Relaxed structures: amorphous Ti0.7Sr0.3O1.7 on 4H-SiC

The learned potential PET-MAD made the insulator by melting and quenching. DFT then relaxed each cell, the stacks only partly.

A periodic stack with two interfaces, and hydrogen caps where the channel is cut (C120H24O73Si120Sr11Ti25), relaxed in r2SCAN:
373
Lattice="9.2284 5.328 0 -9.2284 5.328 0 0 0 45.7238" pbc="T T T"
Si -4.583 7.995 0.008
Si 1.55 7.966 0.008
Si 1.561 2.698 0.331
Si -1.555 2.714 0.415
C -4.629 4.435 0.623
C 4.62 4.446 0.576
C 1.57 4.464 0.622
C -6.147 7.098 0.63
C -3.055 7.117 0.604
C 0.011 7.058 0.584
C 3.094 7.107 0.648
C 6.15 7.096 0.571
C -1.53 9.761 0.585
C 1.513 9.78 0.595
C 0.004 1.802 0.659
C -1.587 4.482 0.654
Si -4.622 4.435 2.494
Si 4.622 4.439 2.472
Si 1.552 4.456 2.53
Si -6.144 7.102 2.544
Si -3.066 7.111 2.481
Si 0 7.096 2.468
Si 3.079 7.106 2.5
Si 6.142 7.099 2.528
Si -1.537 9.751 2.465
Si 1.531 9.76 2.485
Si 0.003 1.77 2.589
Si -1.554 4.462 2.551
C -1.538 0.888 3.142
C 1.538 0.888 3.142
C -6.152 3.552 3.142
C -3.076 3.552 3.142
C 0 3.552 3.142
C 3.076 3.552 3.142
C 6.152 3.552 3.142
C -4.614 6.216 3.142
C -1.538 6.216 3.142
C 1.538 6.216 3.142
C 4.614 6.216 3.142
C 0 8.88 3.142
Si -1.538 0.888 5.036
Si 1.538 0.888 5.036
Si -6.152 3.552 5.036
Si -3.076 3.552 5.036
Si 0 3.552 5.036
Si 3.076 3.552 5.036
Si 6.152 3.552 5.036
Si -4.614 6.216 5.036
Si -1.538 6.216 5.036
Si 1.538 6.216 5.036
Si 4.614 6.216 5.036
Si 0 8.88 5.036
C -3.076 1.776 5.666
C 0 1.776 5.666
C 3.076 1.776 5.666
C -7.69 4.44 5.666
C -4.614 4.44 5.666
C -1.538 4.44 5.666
C 1.538 4.44 5.666
C 4.614 4.44 5.666
C 7.69 4.44 5.666
C -3.076 7.104 5.666
C 0 7.104 5.666
C 3.076 7.104 5.666
Si -3.076 1.776 7.554
Si 0 1.776 7.554
Si 3.076 1.776 7.554
Si -7.69 4.44 7.554
Si -4.614 4.44 7.554
Si -1.538 4.44 7.554
Si 1.538 4.44 7.554
Si 4.614 4.44 7.554
Si 7.69 4.44 7.554
Si -3.076 7.104 7.554
Si 0 7.104 7.554
Si 3.076 7.104 7.554
C 0 0 8.178
C -4.614 2.664 8.178
C -1.538 2.664 8.178
C 1.538 2.664 8.178
C 4.614 2.664 8.178
C -6.152 5.328 8.178
C -3.076 5.328 8.178
C 0 5.328 8.178
C 3.076 5.328 8.178
C 6.152 5.328 8.178
C -1.538 7.992 8.178
C 1.538 7.992 8.178
Si 0 0 10.071
Si -4.614 2.664 10.071
Si -1.538 2.664 10.071
Si 1.538 2.664 10.071
Si 4.614 2.664 10.071
Si -6.152 5.328 10.071
Si -3.076 5.328 10.071
Si 0 5.328 10.071
Si 3.076 5.328 10.071
Si 6.152 5.328 10.071
Si -1.538 7.992 10.071
Si 1.538 7.992 10.071
C -3.076 1.776 10.702
C 0 1.776 10.702
C 3.076 1.776 10.702
C -7.69 4.44 10.702
C -4.614 4.44 10.702
C -1.538 4.44 10.702
C 1.538 4.44 10.702
C 4.614 4.44 10.702
C 7.69 4.44 10.702
C -3.076 7.104 10.702
C 0 7.104 10.702
C 3.076 7.104 10.702
H -3.076 1.776 11.772
H 0 1.776 11.772
H 3.076 1.776 11.772
H -7.69 4.44 11.772
H -4.614 4.44 11.772
H -1.538 4.44 11.772
H 1.538 4.44 11.772
H 4.614 4.44 11.772
H 7.69 4.44 11.772
H -3.076 7.104 11.772
H 0 7.104 11.772
H 3.076 7.104 11.772
H -3.076 1.776 15.632
H 0 1.776 15.632
H 3.076 1.776 15.632
H -7.69 4.44 15.632
H -4.614 4.44 15.632
H -1.538 4.44 15.632
H 1.538 4.44 15.632
H 4.614 4.44 15.632
H 7.69 4.44 15.632
H -3.076 7.104 15.632
H 0 7.104 15.632
H 3.076 7.104 15.632
C -3.076 1.776 16.702
C 0 1.776 16.702
C 3.076 1.776 16.702
C -7.69 4.44 16.702
C -4.614 4.44 16.702
C -1.538 4.44 16.702
C 1.538 4.44 16.702
C 4.614 4.44 16.702
C 7.69 4.44 16.702
C -3.076 7.104 16.702
C 0 7.104 16.702
C 3.076 7.104 16.702
Si 0 0 17.333
Si -4.614 2.664 17.333
Si -1.538 2.664 17.333
Si 1.538 2.664 17.333
Si 4.614 2.664 17.333
Si -6.152 5.328 17.333
Si -3.076 5.328 17.333
Si 0 5.328 17.333
Si 3.076 5.328 17.333
Si 6.152 5.328 17.333
Si -1.538 7.992 17.333
Si 1.538 7.992 17.333
C 0 0 19.227
C -4.614 2.664 19.227
C -1.538 2.664 19.227
C 1.538 2.664 19.227
C 4.614 2.664 19.227
C -6.152 5.328 19.227
C -3.076 5.328 19.227
C 0 5.328 19.227
C 3.076 5.328 19.227
C 6.152 5.328 19.227
C -1.538 7.992 19.227
C 1.538 7.992 19.227
Si -3.076 1.776 19.85
Si 0 1.776 19.85
Si 3.076 1.776 19.85
Si -7.69 4.44 19.85
Si -4.614 4.44 19.85
Si -1.538 4.44 19.85
Si 1.538 4.44 19.85
Si 4.614 4.44 19.85
Si 7.69 4.44 19.85
Si -3.076 7.104 19.85
Si 0 7.104 19.85
Si 3.076 7.104 19.85
C -3.076 1.776 21.738
C 0 1.776 21.738
C 3.076 1.776 21.738
C -7.69 4.44 21.738
C -4.614 4.44 21.738
C -1.538 4.44 21.738
C 1.538 4.44 21.738
C 4.614 4.44 21.738
C 7.69 4.44 21.738
C -3.076 7.104 21.738
C 0 7.104 21.738
C 3.076 7.104 21.738
Si -1.538 0.888 22.368
Si 1.538 0.888 22.368
Si -6.152 3.552 22.368
Si -3.076 3.552 22.368
Si 0 3.552 22.368
Si 3.076 3.552 22.368
Si 6.152 3.552 22.368
Si -4.614 6.216 22.368
Si -1.538 6.216 22.368
Si 1.538 6.216 22.368
Si 4.614 6.216 22.368
Si 0 8.88 22.368
C -1.538 0.888 24.262
C 1.538 0.888 24.262
C -6.152 3.552 24.262
C -3.076 3.552 24.262
C 0 3.552 24.262
C 3.076 3.552 24.262
C 6.152 3.552 24.262
C -4.614 6.216 24.262
C -1.538 6.216 24.262
C 1.538 6.216 24.262
C 4.614 6.216 24.262
C 0 8.88 24.262
Si 0.002 1.775 24.885
Si -4.618 4.44 24.884
Si -1.532 4.437 24.9
Si 1.54 4.436 24.887
Si 4.609 4.438 24.886
Si -6.15 7.103 24.888
Si -3.077 7.107 24.893
Si 0 7.099 24.889
Si 3.074 7.097 24.907
Si 6.153 7.102 24.874
Si -1.536 9.766 24.902
Si 1.536 9.764 24.916
C 6.153 7.099 26.743
C 0.008 1.774 26.763
C -4.619 4.439 26.766
C -1.522 4.428 26.819
C 1.545 4.418 26.771
C 4.604 4.431 26.765
C -6.146 7.097 26.771
C -3.078 7.108 26.788
C -0.004 7.084 26.766
C 3.071 7.084 26.817
C -1.538 9.763 26.807
C 1.532 9.754 26.837
Si -0.01 0.017 27.444
Si -1.536 2.628 27.383
Si 1.547 2.642 27.382
Si -4.609 2.661 27.369
Si 4.61 2.666 27.408
Si -6.147 5.33 27.41
Si -3.078 5.325 27.362
Si 0.038 5.315 27.409
Si 3.068 5.293 27.44
Si 6.133 5.325 27.361
Si -1.53 7.979 27.41
Si 1.52 7.957 27.436
O -1.57 2.466 29.029
O -4.526 2.684 28.995
O -6.114 5.441 29.049
O -3.076 5.358 28.991
O 5.986 5.381 28.996
O -1.443 7.922 29.048
O -0.064 0.209 29.065
O 1.57 2.614 29.05
O 4.545 2.746 29.059
O 3.012 5.114 29.091
O 0.25 5.354 29.066
O 1.409 7.83 29.068
Ti -0.155 7.169 30.115
Ti -3.179 2.025 30.169
Ti 4.787 4.418 30.186
Ti 1.504 4.339 30.273
Ti -6.163 6.848 30.316
Ti -0.175 1.545 30.358
Ti -3.092 5.345 30.755
Sr 2.801 8.609 30.924
O 0.064 3.41 31.01
O 4.817 6.291 31.004
O 1.524 1.006 31.082
O 3.146 3.372 31.128
O -3.295 3.605 31.185
O -1.747 1.197 31.276
O -1.424 6.006 31.253
O -4.707 6.119 31.322
O 0.288 8.177 31.429
O 5.859 3.946 31.453
O 1.397 5.428 31.711
Ti -0.397 4.576 32.725
Ti 5.904 5.76 32.723
Ti 3.788 3.162 33.13
O 4.141 5.073 33.138
O 2.919 7.403 33.103
Sr -1.57 8.091 33.107
O 2.754 1.616 33.574
O -0.006 3.001 33.582
O -1.931 5.081 33.646
Ti 2.361 5.789 33.609
O 7.083 4.978 33.734
O 5.582 7.227 33.81
O -3.95 7.928 33.798
O 0.445 5.624 34.03
Sr -4.337 5.687 34.258
O 2.493 3.898 34.368
Ti 1.357 2.334 34.595
O -5.954 3.993 34.806
Ti 4.066 7.661 34.807
O 0.681 0.589 35.163
Ti -1.169 5.574 35.417
O 2.959 6.33 35.372
O -1.199 7.288 35.468
Sr 7.409 6.136 35.789
Ti -7.16 4.952 35.887
O -1.459 3.253 36.091
O -2.931 5.321 36.26
O -4.093 2.445 36.411
O 1.253 2.92 36.428
O -5.904 6.241 36.36
O 0.05 5.339 36.952
Ti -3.144 3.772 37.225
Sr 2.641 4.894 37.239
O 1.603 9.297 37.22
Ti -0.172 3.563 37.374
Sr -0.228 7.752 37.837
O 7.529 4.749 37.88
Ti -5.202 6.204 38.063
O -4.525 4.536 38.358
O -1.874 3.313 38.521
O -4.065 7.502 38.509
O 2.13 6.624 38.932
O 0.639 3.198 39.062
O -6.556 6.353 39.266
Sr 2.557 9.081 39.549
Ti 7.68 4.834 39.639
O -1.465 6.822 39.746
O 0.053 9.474 40.015
Ti -3.044 7.388 40.091
Ti -0.93 2.768 40.152
O -1.831 1.158 40.447
O 2.676 4.094 40.52
Ti 2.051 2.323 40.551
O 6.401 3.814 40.619
Ti 2.301 5.919 40.587
O 0.494 1.967 41.318
O -1.559 3.754 41.404
O 3.832 6.49 41.426
O -3.561 6.453 41.588
O 1.229 6.717 41.758
O 3.211 1.853 41.908
O 2.846 8.988 41.944
Sr 4.593 4.327 42.402
Sr -1.186 5.938 42.404
Sr 0.344 9.222 42.509
Sr -1.766 1.797 42.918
Ti 3.075 7.533 42.869
Ti -4.807 6.321 43.031
O -3.268 5.425 44.048
O 6.166 5.377 44.005
O 3.096 5.488 44.021
O 4.568 7.949 44.037
O -1.355 7.963 43.982
O -0.087 0.338 44.087
O -0.109 4.801 44.139
O -6.062 5.442 44.099
O -4.636 7.856 44.097
O 1.669 7.988 44.129
Si -0.006 5.258 45.648
Si 6.174 5.288 45.6
Si 3.105 5.374 45.615
Si -1.489 7.98 45.576
Si -0.026 0.016 45.653
Si -6.166 5.304 45.707
Si -3.139 5.36 45.664
Si 4.583 8.004 45.661

A periodic stack with two interfaces, and hydrogen caps where the channel is cut (C120H24O73Si120Sr11Ti25), relaxed in r2SCAN:
373
Lattice="9.2284 5.328 0 -9.2284 5.328 0 0 0 45.192" pbc="T T T"
Si -0.015 0.008 0.048
Si -1.557 2.626 0.014
Si -6.162 5.302 0.01
Si 3.063 5.318 0.006
Si 6.143 5.312 0.02
Si 4.588 8.005 0.009
Si 0.034 5.332 0.078
Si -1.508 8.002 0.06
Si 1.54 8.034 0.186
C -0.018 1.774 0.64
C 3.046 1.761 0.584
C -1.525 4.424 0.568
C 1.547 4.432 0.643
C 4.604 4.421 0.584
C -4.588 4.456 0.574
C -3.065 7.102 0.57
C 6.118 7.1 0.615
C 7.687 4.442 0.657
C -7.704 4.475 0.692
C 0.01 7.104 0.697
C 3.075 7.1 0.653
Si 0 1.776 2.516
Si -4.603 4.448 2.485
Si -1.539 4.435 2.49
Si 1.541 4.433 2.519
Si 4.613 4.432 2.494
Si 7.688 4.44 2.531
Si -6.158 7.099 2.485
Si -3.078 7.099 2.479
Si 3.081 7.098 2.535
Si 6.144 7.104 2.513
Si -7.694 4.455 2.554
Si 0 7.101 2.559
C -1.538 0.888 3.142
C 1.538 0.888 3.142
C -6.152 3.552 3.142
C -3.076 3.552 3.142
C 0 3.552 3.142
C 3.076 3.552 3.142
C 6.152 3.552 3.142
C -4.614 6.216 3.142
C -1.538 6.216 3.142
C 1.538 6.216 3.142
C 4.614 6.216 3.142
C 0 8.88 3.142
Si -1.538 0.888 5.036
Si 1.538 0.888 5.036
Si -6.152 3.552 5.036
Si -3.076 3.552 5.036
Si 0 3.552 5.036
Si 3.076 3.552 5.036
Si 6.152 3.552 5.036
Si -4.614 6.216 5.036
Si -1.538 6.216 5.036
Si 1.538 6.216 5.036
Si 4.614 6.216 5.036
Si 0 8.88 5.036
C -3.076 1.776 5.666
C 0 1.776 5.666
C 3.076 1.776 5.666
C -7.69 4.44 5.666
C -4.614 4.44 5.666
C -1.538 4.44 5.666
C 1.538 4.44 5.666
C 4.614 4.44 5.666
C 7.69 4.44 5.666
C -3.076 7.104 5.666
C 0 7.104 5.666
C 3.076 7.104 5.666
Si -3.076 1.776 7.554
Si 0 1.776 7.554
Si 3.076 1.776 7.554
Si -7.69 4.44 7.554
Si -4.614 4.44 7.554
Si -1.538 4.44 7.554
Si 1.538 4.44 7.554
Si 4.614 4.44 7.554
Si 7.69 4.44 7.554
Si -3.076 7.104 7.554
Si 0 7.104 7.554
Si 3.076 7.104 7.554
C 0 0 8.178
C -4.614 2.664 8.178
C -1.538 2.664 8.178
C 1.538 2.664 8.178
C 4.614 2.664 8.178
C -6.152 5.328 8.178
C -3.076 5.328 8.178
C 0 5.328 8.178
C 3.076 5.328 8.178
C 6.152 5.328 8.178
C -1.538 7.992 8.178
C 1.538 7.992 8.178
Si 0 0 10.071
Si -4.614 2.664 10.071
Si -1.538 2.664 10.071
Si 1.538 2.664 10.071
Si 4.614 2.664 10.071
Si -6.152 5.328 10.071
Si -3.076 5.328 10.071
Si 0 5.328 10.071
Si 3.076 5.328 10.071
Si 6.152 5.328 10.071
Si -1.538 7.992 10.071
Si 1.538 7.992 10.071
C -3.076 1.776 10.702
C 0 1.776 10.702
C 3.076 1.776 10.702
C -7.69 4.44 10.702
C -4.614 4.44 10.702
C -1.538 4.44 10.702
C 1.538 4.44 10.702
C 4.614 4.44 10.702
C 7.69 4.44 10.702
C -3.076 7.104 10.702
C 0 7.104 10.702
C 3.076 7.104 10.702
H -3.076 1.776 11.772
H 0 1.776 11.772
H 3.076 1.776 11.772
H -7.69 4.44 11.772
H -4.614 4.44 11.772
H -1.538 4.44 11.772
H 1.538 4.44 11.772
H 4.614 4.44 11.772
H 7.69 4.44 11.772
H -3.076 7.104 11.772
H 0 7.104 11.772
H 3.076 7.104 11.772
H -3.076 1.776 15.632
H 0 1.776 15.632
H 3.076 1.776 15.632
H -7.69 4.44 15.632
H -4.614 4.44 15.632
H -1.538 4.44 15.632
H 1.538 4.44 15.632
H 4.614 4.44 15.632
H 7.69 4.44 15.632
H -3.076 7.104 15.632
H 0 7.104 15.632
H 3.076 7.104 15.632
C -3.076 1.776 16.702
C 0 1.776 16.702
C 3.076 1.776 16.702
C -7.69 4.44 16.702
C -4.614 4.44 16.702
C -1.538 4.44 16.702
C 1.538 4.44 16.702
C 4.614 4.44 16.702
C 7.69 4.44 16.702
C -3.076 7.104 16.702
C 0 7.104 16.702
C 3.076 7.104 16.702
Si 0 0 17.333
Si -4.614 2.664 17.333
Si -1.538 2.664 17.333
Si 1.538 2.664 17.333
Si 4.614 2.664 17.333
Si -6.152 5.328 17.333
Si -3.076 5.328 17.333
Si 0 5.328 17.333
Si 3.076 5.328 17.333
Si 6.152 5.328 17.333
Si -1.538 7.992 17.333
Si 1.538 7.992 17.333
C 0 0 19.227
C -4.614 2.664 19.227
C -1.538 2.664 19.227
C 1.538 2.664 19.227
C 4.614 2.664 19.227
C -6.152 5.328 19.227
C -3.076 5.328 19.227
C 0 5.328 19.227
C 3.076 5.328 19.227
C 6.152 5.328 19.227
C -1.538 7.992 19.227
C 1.538 7.992 19.227
Si -3.076 1.776 19.85
Si 0 1.776 19.85
Si 3.076 1.776 19.85
Si -7.69 4.44 19.85
Si -4.614 4.44 19.85
Si -1.538 4.44 19.85
Si 1.538 4.44 19.85
Si 4.614 4.44 19.85
Si 7.69 4.44 19.85
Si -3.076 7.104 19.85
Si 0 7.104 19.85
Si 3.076 7.104 19.85
C -3.076 1.776 21.738
C 0 1.776 21.738
C 3.076 1.776 21.738
C -7.69 4.44 21.738
C -4.614 4.44 21.738
C -1.538 4.44 21.738
C 1.538 4.44 21.738
C 4.614 4.44 21.738
C 7.69 4.44 21.738
C -3.076 7.104 21.738
C 0 7.104 21.738
C 3.076 7.104 21.738
Si -1.538 0.888 22.369
Si 1.538 0.888 22.369
Si -6.152 3.552 22.369
Si -3.076 3.552 22.369
Si 0 3.552 22.369
Si 3.076 3.552 22.369
Si 6.152 3.552 22.369
Si -4.614 6.216 22.369
Si -1.538 6.216 22.369
Si 1.538 6.216 22.369
Si 4.614 6.216 22.369
Si 0 8.88 22.369
C -1.538 0.888 24.262
C 1.538 0.888 24.262
C -6.152 3.552 24.262
C -3.076 3.552 24.262
C 0 3.552 24.262
C 3.076 3.552 24.262
C 6.152 3.552 24.262
C -4.614 6.216 24.262
C -1.538 6.216 24.262
C 1.538 6.216 24.262
C 4.614 6.216 24.262
C 0 8.88 24.262
Si 0 1.778 24.885
Si -7.688 4.441 24.873
Si -4.612 4.436 24.887
Si -1.54 4.44 24.907
Si 1.537 4.436 24.9
Si 4.614 4.443 24.883
Si 7.691 4.446 24.868
Si -6.149 7.103 24.895
Si -3.072 7.097 24.912
Si 0.001 7.099 24.89
Si 3.075 7.098 24.88
Si 6.147 7.1 24.903
C 7.699 4.461 26.742
C -0.001 1.777 26.762
C -7.683 4.442 26.761
C -4.617 4.423 26.769
C -1.546 4.437 26.804
C 1.539 4.422 26.774
C 4.619 4.445 26.769
C -6.135 7.092 26.782
C 0.001 7.098 26.774
C 3.07 7.086 26.756
C 6.138 7.093 26.817
C -3.058 7.096 26.852
Si 0.015 0.016 27.33
Si -1.533 2.656 27.382
Si 4.609 2.676 27.384
Si -6.138 5.32 27.367
Si -3.099 5.284 27.447
Si 0.015 5.309 27.448
Si 3.06 5.308 27.373
Si 6.161 5.309 27.403
Si -1.497 8.032 27.372
Si 1.539 7.982 27.354
Si 4.582 7.979 27.421
Si 1.544 2.644 27.454
O 1.555 2.543 29.026
O -1.556 2.604 29.015
O 4.627 2.848 29.027
O -6.14 5.2 29.034
O 0.03 5.327 29.046
O 3.1 5.347 29.043
O 1.61 8.012 29.002
O -1.37 8.268 29.011
O 0.05 10.593 29.016
O 6.25 5.139 29.071
O -3.254 5.178 29.11
O 4.422 8.016 29.054
Ti 2.851 7.035 30.095
Ti -7.621 4.777 30.221
Ti -1.357 9.792 30.164
Ti 4.845 4.121 30.282
Ti -4.618 4.452 30.336
Sr -1.504 6.359 30.469
Sr 1.385 4.056 30.715
Ti -1.85 2.663 30.776
O 4.41 5.896 31.023
O 2.912 8.899 31.012
O -2.723 8.941 31.134
O 0.067 9.345 31.249
O -7.422 6.132 31.335
O -3.522 3.13 31.389
O 1.744 6.499 31.352
O -4.717 5.678 31.545
O 7.39 6.301 31.535
O -0.907 3.936 31.6
O 4.164 3.094 31.714
Ti 5.425 6.511 32.408
Ti -6.254 6.952 32.558
O -2.337 6.843 32.683
Ti -3.352 8.239 32.911
Sr 1.754 8.283 32.996
O 1.904 2.903 33.057
O 5.742 4.949 33.203
O 3.942 7.147 33.383
Sr -2.056 4.617 33.632
O -6.603 5.647 33.934
O -2.87 2.188 34.099
Sr 7.901 5.586 34.206
O -4.703 7.468 34.233
O -2.302 8.562 34.598
O -4.249 4.434 34.832
Ti 4.731 7.912 34.863
Sr 2.254 4.269 35.041
O -0.199 5.156 35.138
Ti -5.37 5.797 35.269
O 2.603 7.999 35.302
Ti -3.624 8.292 35.817
O 4.582 4.425 36.093
O 0.481 10.159 36.334
O 2.011 2.334 36.505
O 7.138 5.299 36.558
O -4.288 6.685 36.626
O 4.849 7.232 36.56
O -6.328 5.049 36.714
Ti 1.862 8.759 36.682
Ti -0.136 5.824 36.78
O 0.194 7.737 36.926
Ti 5.478 5.745 37.294
O -2.485 8.135 37.348
Ti -1.02 9.268 37.302
Ti 1.399 0.979 37.385
O 1.367 5.231 37.467
O -1.444 5.692 38.081
O -0.056 1.607 38.32
Ti -3.226 6.323 38.263
O 2.426 8.504 38.439
O -4.161 4.721 38.616
O 4.477 4.947 38.614
Sr 2.588 3.556 38.853
O 6.418 6.433 38.932
O -6.771 6.242 39.006
O -0.591 9.655 38.98
Ti -5.843 4.622 39.175
Sr 0.806 6.913 39.501
Ti -1.141 0.786 39.583
O -3.671 7.171 39.678
Ti 5.249 5.344 40.29
O 1.535 4.774 40.764
O -5.932 4.391 40.986
O 4.272 6.612 41
O -0.721 1.732 41.084
O 4.117 4.087 41.092
O 6.984 5.032 41.062
O -0.761 6.751 41.296
O 1.91 7.286 41.648
Ti 2.882 5.474 41.759
Sr -2.966 7.831 41.938
Sr -1.03 4.168 41.971
Sr 2.776 1.686 42.084
Ti 7.717 6.084 42.64
Ti 3.021 8.733 42.578
Ti 0.183 7.12 42.739
O -2.842 5.346 43.404
O -1.633 2.405 43.55
O 1.354 2.727 43.529
O -6.27 5.061 43.549
O -4.715 7.837 43.516
O 4.372 8.045 43.532
O 6.295 5.336 43.571
O 3.009 5.358 43.556
O 9.091 5.372 43.56
O 0.149 5.514 43.607
O -1.227 8.024 43.616
O 1.521 8.21 43.739
Si -3.029 5.342 45.003
Si 1.495 2.672 45.122
Si -4.639 7.953 45.115
